Relaxed structures: P63/mmc BN(0001) on R-3c AlF3(10-11)

8 cells of BN(0001) on 2 of AlF3(10-11), with [11-20] along [01-1-1]; the film is strained by +1.2% and −4.2% in the plane and −0.6% along its normal. The learned potential PET-MAD placed the film on the substrate, for up to three pairs of terminations. DFT then relaxed up to 6 Å on each side of the interface, with the rest of the substrate held and the rest of the film rigid, and the same atoms of each slab alone.

The interface (20 Al, 48 B, 60 F and 48 N atoms), relaxed in r2SCAN+rVV10:
176
Lattice="-2.3976 4.3842 0 -7.1927 -4.3842 0 0 0 53.76" pbc="T T F"
F -0.258 0.2 7.095
F -4.741 0.969 7.184
F -2.261 1.259 8.374
Al -0.448 0.777 8.611
Al -4.095 0.771 8.665
F -7.07 -2.062 9.19
F -3.382 -0.694 9.223
F -8.365 0.071 9.191
F -5.738 0.097 9.63
F -4.139 2.031 9.825
F -1.022 -0.006 10.091
Al -7.223 -0.689 10.359
Al -2.388 -0.946 10.727
F -8.625 -1.727 11.144
F -3.782 -1.838 11.245
F -7.65 0.573 11.549
F -2.916 0.543 11.581
F -6.187 -1.498 11.7
F -3.843 2.887 12.096
Al -4.828 -2.394 12.553
Al -2.367 1.993 12.556
F -5.752 1.086 13.148
F -0.957 1.087 13.148
F -4.311 -0.973 13.546
F -1.913 3.411 13.546
F -5.752 -3.033 13.944
F -3.354 1.351 13.944
Al -7.193 -3.933 14.531
Al -4.795 0.451 14.531
F -1.441 -0.45 15.118
F -6.236 -0.45 15.118
F -7.677 -2.51 15.516
F -5.28 1.875 15.516
F -8.634 -0.185 15.914
F -3.839 -0.185 15.914
Al -7.193 -1.086 16.501
Al -2.398 -1.086 16.501
F -5.752 -1.986 17.088
F -3.354 2.398 17.088
F -6.708 0.338 17.486
F -1.913 0.338 17.486
F -8.149 -1.722 17.884
F -3.354 -1.722 17.884
Al -4.795 -2.622 18.471
Al -2.398 1.762 18.471
F -6.236 -3.523 19.058
F -3.839 0.861 19.058
F -5.28 -1.199 19.456
F -2.882 3.186 19.456
F -6.236 1.126 19.854
F -1.441 1.126 19.854
Al -7.193 -4.159 20.441
Al -4.795 0.225 20.441
F -8.149 -0.675 21.028
F -3.354 -0.675 21.028
F -6.708 -2.735 21.426
F -4.311 1.649 21.426
F -5.745 -0.412 21.826
F -0.968 -0.402 21.829
Al -7.186 -1.314 22.399
Al -2.404 -1.31 22.429
F -1.46 2.198 22.941
F -3.845 -2.189 23.077
F -7.678 0.114 23.353
F -2.905 0.126 23.402
F -6.242 -1.936 23.812
F -3.818 2.443 23.806
Al -4.855 -2.91 24.415
Al -2.347 1.572 24.361
F -0.9 0.648 24.805
F -5.726 0.61 24.947
F -1.813 2.919 25.396
F -4.351 -1.539 25.52
F -8.144 0.752 25.735
F -3.247 0.875 25.785
Al -4.662 0.02 26.175
Al -0.2 -0.071 26.28
F -3.919 3.312 26.649
F -7.447 -3.323 27.485
F -5.393 0.08 27.611
N -1.362 -0.263 30.134
B -2.561 0.485 30.134
N -2.561 1.931 30.101
B -3.764 2.676 30.133
N -3.763 -0.263 30.2
N -4.964 1.927 30.207
B -7.36 -3.896 30.251
B -8.556 -1.71 30.253
B -3.763 -1.707 30.28
N -8.559 -0.264 30.303
B -4.964 0.482 30.291
N -7.361 -2.455 30.367
N -4.959 -2.454 30.395
B -6.161 -1.707 30.418
N -6.158 -0.261 30.445
B -7.359 0.483 30.397
B -3.758 -0.197 33.527
B -1.358 -0.196 33.505
N -2.559 0.55 33.482
B -4.953 1.996 33.526
B -2.557 1.994 33.505
N -3.754 2.744 33.483
N -7.352 -3.835 33.56
B -7.354 -2.39 33.587
B -4.955 -2.388 33.606
N -8.552 -1.641 33.559
N -6.155 -1.642 33.625
N -3.755 -1.642 33.554
B -8.55 -0.197 33.588
B -6.153 -0.198 33.606
N -7.351 0.552 33.624
N -4.956 0.552 33.557
B -7.37 -3.914 36.826
N -7.37 -2.47 36.825
N -4.973 -2.47 36.825
B -8.569 -1.722 36.826
B -6.172 -1.722 36.826
B -3.774 -1.722 36.826
N -8.569 -0.278 36.825
N -6.171 -0.278 36.825
N -3.774 -0.278 36.825
N -1.376 -0.278 36.825
B -7.37 0.47 36.826
B -4.973 0.47 36.826
B -2.575 0.47 36.826
N -4.973 1.914 36.825
N -2.575 1.914 36.825
B -3.774 2.662 36.826
N -7.372 -3.911 40.041
B -7.372 -2.467 40.041
B -4.975 -2.467 40.041
N -8.571 -1.719 40.041
N -6.174 -1.719 40.041
N -3.776 -1.719 40.041
B -8.571 -0.275 40.041
B -6.173 -0.275 40.041
B -3.776 -0.275 40.041
B -1.378 -0.275 40.041
N -7.372 0.473 40.041
N -4.975 0.473 40.041
N -2.577 0.473 40.041
B -4.975 1.917 40.041
B -2.577 1.917 40.041
N -3.776 2.666 40.041
B -7.365 -3.938 43.345
N -7.365 -2.493 43.346
N -4.967 -2.493 43.346
B -8.563 -1.746 43.345
B -6.166 -1.746 43.345
B -3.768 -1.746 43.345
N -8.563 -0.301 43.346
N -6.166 -0.301 43.346
N -3.768 -0.301 43.346
N -1.371 -0.301 43.346
B -7.365 0.446 43.345
B -4.967 0.446 43.345
B -2.569 0.446 43.345
N -4.967 1.891 43.346
N -2.569 1.891 43.346
B -3.768 2.639 43.345
N -7.364 -3.88 46.649
N -8.562 -1.687 46.649
N -6.165 -1.687 46.649
N -3.767 -1.687 46.649
N -7.364 0.505 46.649
N -4.966 0.505 46.649
N -2.568 0.505 46.649
N -3.767 2.697 46.649
B -7.363 -2.436 46.651
B -4.965 -2.436 46.651
B -8.562 -0.243 46.651
B -6.164 -0.243 46.651
B -3.767 -0.243 46.651
B -1.369 -0.243 46.651
B -4.965 1.949 46.651
B -2.568 1.949 46.651

The slab of R-3c AlF3(10-11) alone (20 Al and 60 F atoms), relaxed in r2SCAN+rVV10:
80
Lattice="-2.3976 4.3842 0 -7.1927 -4.3842 0 0 0 34.56" pbc="T T F"
F -0.258 0.2 6.941
F -4.741 0.969 7.029
F -2.261 1.259 8.219
Al -4.095 0.771 8.511
Al -0.448 0.777 8.456
F -7.07 -2.062 9.036
F -8.365 0.071 9.037
F -3.382 -0.694 9.068
F -5.738 0.097 9.476
F -4.139 2.031 9.67
F -1.022 -0.006 9.937
Al -7.223 -0.689 10.204
Al -2.388 -0.946 10.573
F -8.625 -1.727 10.989
F -3.782 -1.838 11.09
F -2.916 0.543 11.427
F -7.65 0.573 11.395
F -6.187 -1.498 11.545
F -3.843 2.887 11.941
Al -4.828 -2.394 12.398
Al -2.367 1.993 12.401
F -5.752 1.086 12.993
F -0.957 1.087 12.993
F -4.311 -0.973 13.391
F -1.913 3.411 13.391
F -5.752 -3.033 13.789
F -3.354 1.351 13.789
Al -7.193 -3.933 14.376
Al -4.795 0.451 14.376
F -1.441 -0.45 14.963
F -6.236 -0.45 14.963
F -7.677 -2.51 15.361
F -5.28 1.875 15.361
F -8.634 -0.185 15.759
F -3.839 -0.185 15.759
Al -7.193 -1.086 16.346
Al -2.398 -1.086 16.346
F -5.752 -1.986 16.933
F -3.354 2.398 16.933
F -6.708 0.338 17.331
F -1.913 0.338 17.331
F -8.149 -1.722 17.729
F -3.354 -1.722 17.729
Al -4.795 -2.622 18.316
Al -2.398 1.762 18.316
F -6.236 -3.523 18.903
F -3.839 0.861 18.903
F -5.28 -1.199 19.301
F -2.882 3.186 19.301
F -6.236 1.126 19.7
F -1.441 1.126 19.7
Al -7.193 -4.159 20.287
Al -4.795 0.225 20.287
F -8.149 -0.675 20.873
F -3.354 -0.675 20.873
F -6.708 -2.735 21.272
F -4.311 1.649 21.272
F -5.741 -0.41 21.671
F -0.966 -0.404 21.671
Al -7.183 -1.31 22.248
Al -2.403 -1.311 22.277
F -1.451 2.204 22.803
F -3.823 -2.21 22.951
F -7.664 0.117 23.216
F -2.896 0.124 23.254
F -6.228 -1.925 23.648
F -3.81 2.449 23.647
Al -2.352 1.572 24.21
Al -4.864 -2.903 24.289
F -0.903 0.684 24.702
F -5.769 0.612 24.91
F -1.816 2.912 25.268
F -4.373 -1.519 25.377
F -8.208 0.796 25.585
F -3.267 0.901 25.624
Al -0.229 -0.121 26.15
Al -4.644 0.022 26.089
F -4.024 3.318 26.387
F -7.296 -3.664 27.556
F -5.198 0.048 27.603

The strained slab of P63/mmc BN(0001) alone (48 B and 48 N atoms), relaxed in r2SCAN+rVV10:
96
Lattice="-2.3976 4.3842 0 -7.1927 -4.3842 0 0 0 30.24" pbc="T T F"
N -3.697 -0.277 6.905
N -1.297 -0.275 6.868
B -2.498 0.472 6.871
N -4.896 1.915 6.905
N -2.496 1.917 6.868
B -3.697 2.664 6.871
B -7.294 -3.913 6.974
N -7.294 -2.469 7.028
B -8.492 -1.721 6.974
B -3.697 -1.721 6.965
N -8.493 -0.277 7.028
B -4.895 0.471 6.965
N -4.894 -2.468 7.064
B -6.094 -1.721 7.068
N -6.093 -0.276 7.064
B -7.293 0.471 7.068
B -1.342 -0.224 10.25
N -2.541 0.524 10.236
B -2.541 1.969 10.25
N -3.74 2.716 10.236
N -7.337 -3.86 10.285
B -7.337 -2.416 10.306
B -4.939 -2.416 10.324
N -8.536 -1.668 10.285
N -6.138 -1.668 10.335
N -3.74 -1.668 10.29
B -8.535 -0.223 10.306
B -6.137 -0.223 10.324
B -3.74 -0.224 10.269
N -7.336 0.524 10.335
N -4.939 0.524 10.29
B -4.939 1.969 10.269
B -7.333 -3.877 13.589
N -7.333 -2.433 13.589
N -4.936 -2.433 13.589
B -8.532 -1.685 13.589
B -6.135 -1.685 13.589
B -3.737 -1.685 13.589
N -8.532 -0.241 13.589
N -6.135 -0.241 13.589
N -3.737 -0.241 13.589
N -1.339 -0.241 13.589
B -7.333 0.507 13.589
B -4.936 0.507 13.589
B -2.538 0.507 13.589
N -4.936 1.951 13.589
N -2.538 1.951 13.589
B -3.737 2.7 13.589
N -7.336 -3.873 16.805
B -7.335 -2.429 16.804
B -4.938 -2.429 16.804
N -8.534 -1.681 16.805
N -6.137 -1.681 16.805
N -3.739 -1.681 16.805
B -8.534 -0.237 16.804
B -6.137 -0.237 16.804
B -3.739 -0.237 16.804
B -1.341 -0.237 16.804
N -7.336 0.511 16.805
N -4.938 0.511 16.805
N -2.541 0.511 16.805
B -4.938 1.955 16.804
B -2.54 1.955 16.804
N -3.739 2.703 16.805
B -7.328 -3.9 20.109
N -7.328 -2.456 20.109
N -4.93 -2.456 20.109
B -8.526 -1.708 20.109
B -6.129 -1.708 20.109
B -3.731 -1.708 20.109
N -8.527 -0.264 20.109
N -6.129 -0.264 20.109
N -3.731 -0.264 20.109
N -1.334 -0.264 20.109
B -7.328 0.484 20.109
B -4.93 0.484 20.109
B -2.533 0.484 20.109
N -4.93 1.929 20.109
N -2.533 1.928 20.109
B -3.731 2.676 20.109
N -7.327 -3.842 23.413
B -7.326 -2.398 23.415
B -4.929 -2.398 23.415
N -8.525 -1.65 23.413
N -6.128 -1.65 23.413
N -3.73 -1.65 23.413
B -8.525 -0.206 23.415
B -6.128 -0.206 23.415
B -3.73 -0.206 23.415
B -1.332 -0.206 23.415
N -7.327 0.542 23.413
N -4.929 0.542 23.413
N -2.532 0.542 23.413
B -4.929 1.986 23.415
B -2.531 1.986 23.415
N -3.73 2.734 23.413
